Relaxed crystal structures

Sc3PtC4 (Immm), relaxed in r2SCAN:
{"group": "Immm", "cell": {"a": 3.474, "b": 4.473, "c": 12.11}, "sites": [["Sc", "2c", 0.5, 0.5, 0], ["Sc", "4j", 0.5, 0, 0.1904], ["Pt", "2a", 0, 0, 0], ["C", "8l", 0, 0.3369, 0.1284]]}

Sc3B4C (R-3m), relaxed in r2SCAN:
{"group": "R-3m", "cell": {"a": 3.183, "c": 29.556}, "sites": [["Sc", "3a", 0, 0, 0], ["Sc", "6c", 0, 0, 0.1234], ["B", "6c", 0, 0, 0.3921], ["B", "6c", 0, 0, 0.2746], ["C", "3b", 0, 0, 0.5]]}

Sc3B4C (C2/m), relaxed in r2SCAN:
{"group": "C2/m", "cell": {"a": 5.404, "b": 9.365, "c": 13.516, "beta": 97.67}, "sites": [["Sc", "4i", 0.3775, 0, 0.1012], ["Sc", "8j", 0.363, 0.3287, 0.1005], ["Sc", "4i", 0.4569, 0, 0.3688], ["Sc", "8j", 0.4559, 0.3334, 0.3686], ["B", "4i", 0.068, 0, 0.2348], ["B", "8j", 0.0845, 0.3383, 0.2387], ["C", "4i", 0.7455, 0, 0.2365], ["B", "8j", 0.7452, 0.3337, 0.2367], ["B", "4i", 0.1661, 0, 0.4993], ["B", "8j", 0.1667, 0.3335, 0.4999], ["C", "4g", 0, 0.3339, 0]]}

Sc3B4C (Cm), relaxed in r2SCAN:
{"group": "Cm", "cell": {"a": 5.405, "b": 9.363, "c": 13.514, "beta": 97.66}, "sites": [["Sc", "2a", 0.3775, 0, 0.1012], ["Sc", "4b", 0.3627, 0.3286, 0.1009], ["Sc", "2a", 0.4559, 0, 0.3682], ["Sc", "4b", 0.4562, 0.3338, 0.368], ["Sc", "2a", 0.5437, 0, 0.6335], ["Sc", "4b", 0.545, 0.3336, 0.6334], ["Sc", "2a", 0.6231, 0, 0.8983], ["Sc", "4b", 0.6375, 0.3286, 0.8985], ["B", "2a", 0.0683, 0, 0.2346], ["B", "4b", 0.0847, 0.3382, 0.2392], ["C", "2a", 0.7458, 0, 0.2369], ["B", "4b", 0.7455, 0.3338, 0.2373], ["C", "2a", 0.1664, 0, 0.4995], ["B", "4b", 0.167, 0.3335, 0.4999], ["B", "2a", 0.8434, 0, 0.5007], ["B", "4b", 0.8288, 0.3381, 0.5001], ["B", "2a", 0.9219, 0, 0.7653], ["B", "4b", 0.9205, 0.3334, 0.7615], ["B", "2a", 0.254, 0, 0.7635], ["B", "4b", 0.2547, 0.3336, 0.7631], ["C", "4b", 0.0006, 0.3335, 0.0004]]}

Sc3B4C (C2), relaxed in r2SCAN:
{"group": "C2", "cell": {"a": 5.406, "b": 9.363, "c": 13.524, "beta": 97.67}, "sites": [["Sc", "4c", 0.377, 0, 0.1009], ["Sc", "4c", 0.3615, 0.3287, 0.1009], ["Sc", "4c", 0.3624, 0.6722, 0.1009], ["Sc", "4c", 0.4572, 0, 0.3687], ["Sc", "4c", 0.4549, 0.3335, 0.3687], ["Sc", "4c", 0.4565, 0.6675, 0.3688], ["B", "4c", 0.0784, 0.0003, 0.2352], ["C", "4c", 0.0798, 0.3336, 0.2399], ["B", "4c", 0.0796, 0.667, 0.2389], ["B", "4c", 0.7556, 0.3342, 0.2371], ["B", "4c", 0.7415, 0.9951, 0.237], ["B", "4c", 0.7399, 0.6717, 0.2371], ["B", "4c", 0.1666, 0.0002, 0.4998], ["B", "4c", 0.1666, 0.3337, 0.5006], ["B", "4c", 0.1667, 0.6671, 0.5], ["C", "2a", 0, 0.3336, 0], ["C", "2a", 0, 0.6671, 0]]}

Sc3B4C (C2/m), relaxed in r2SCAN:
{"group": "C2/m", "cell": {"a": 5.402, "b": 9.365, "c": 26.862, "beta": 93.82}, "sites": [["Sc", "2a", 0, 0, 0], ["Sc", "4g", 0, 0.3236, 0], ["Sc", "4i", 0.3569, 0, 0.1022], ["Sc", "8j", 0.3728, 0.3278, 0.1023], ["Sc", "4i", 0.4125, 0, 0.2367], ["Sc", "8j", 0.4129, 0.3333, 0.2366], ["Sc", "4i", 0.4557, 0, 0.3678], ["Sc", "8j", 0.4565, 0.3335, 0.3678], ["Sc", "2d", 0, 0.5, 0.5], ["Sc", "4h", 0, 0.1662, 0.5], ["B", "8j", 0.0579, 0.3333, 0.1706], ["B", "4i", 0.7346, 0, 0.1689], ["B", "8j", 0.7197, 0.3385, 0.1716], ["B", "4i", 0.1011, 0, 0.3023], ["B", "8j", 0.1013, 0.3334, 0.3023], ["B", "4i", 0.7683, 0, 0.3021], ["B", "8j", 0.7676, 0.3336, 0.3024], ["B", "8j", 0.145, 0.3335, 0.4342], ["B", "4i", 0.8214, 0, 0.434], ["B", "8j", 0.8067, 0.3383, 0.4341], ["C", "8j", 0.6856, 0.3348, 0.0522], ["C", "4i", 0.0587, 0, 0.1704], ["C", "4i", 0.1446, 0, 0.4341]]}

Sc3SiB4 (P-6m2), relaxed in r2SCAN:
{"group": "P-6m2", "cell": {"a": 3.152, "c": 11.328}, "sites": [["Sc", "1a", 0, 0, 0], ["Sc", "2g", 0, 0, 0.3073], ["B", "2h", "1/3", "2/3", 0.1562], ["B", "2i", "2/3", "1/3", 0.1571], ["Si", "1d", "1/3", "2/3", 0.5]]}

Sc3B4C (Cm), relaxed in r2SCAN:
{"group": "Cm", "cell": {"a": 5.458, "b": 9.457, "c": 23.277, "beta": 94.48}, "sites": [["Sc", "2a", 0.01, 0, 0], ["Sc", "4b", 0.99, 0.3266, 0], ["Sc", "2a", 0.3544, 0, 0.1213], ["Sc", "4b", 0.3778, 0.3254, 0.121], ["Sc", "2a", 0.4222, 0, 0.2761], ["Sc", "4b", 0.4227, 0.3335, 0.2761], ["Sc", "2a", 0.4732, 0, 0.4276], ["Sc", "4b", 0.473, 0.3333, 0.4276], ["Sc", "2a", 0.5239, 0, 0.5794], ["Sc", "4b", 0.5236, 0.3333, 0.5794], ["Sc", "2a", 0.575, 0, 0.7312], ["Sc", "4b", 0.574, 0.3336, 0.7311], ["Sc", "2a", 0.6266, 0, 0.8899], ["Sc", "4b", 0.6268, 0.333, 0.889], ["B", "4b", 0.0643, 0.3332, 0.2009], ["B", "2a", 0.7403, 0, 0.1973], ["B", "4b", 0.7268, 0.3383, 0.2022], ["B", "2a", 0.1144, 0, 0.3522], ["B", "4b", 0.1146, 0.3334, 0.352], ["B", "2a", 0.7813, 0, 0.3516], ["B", "4b", 0.7811, 0.3335, 0.3519], ["B", "2a", 0.165, 0, 0.5036], ["B", "4b", 0.1649, 0.3333, 0.5036], ["B", "2a", 0.8319, 0, 0.5036], ["B", "4b", 0.8319, 0.3333, 0.5036], ["B", "2a", 0.2156, 0, 0.6553], ["B", "4b", 0.2156, 0.3334, 0.6552], ["B", "2a", 0.8822, 0, 0.6548], ["B", "4b", 0.8823, 0.3334, 0.6551], ["B", "4b", 0.9327, 0.3334, 0.8059], ["B", "2a", 0.2552, 0, 0.8055], ["B", "4b", 0.2709, 0.3386, 0.8055], ["C", "4b", 0.6852, 0.3338, 0.0655], ["C", "2a", 0.0661, 0, 0.2009], ["C", "2a", 0.9326, 0, 0.8054], ["C", "2a", 0.3134, 0, 0.9434], ["C", "4b", 0.3109, 0.3343, 0.9434]]}
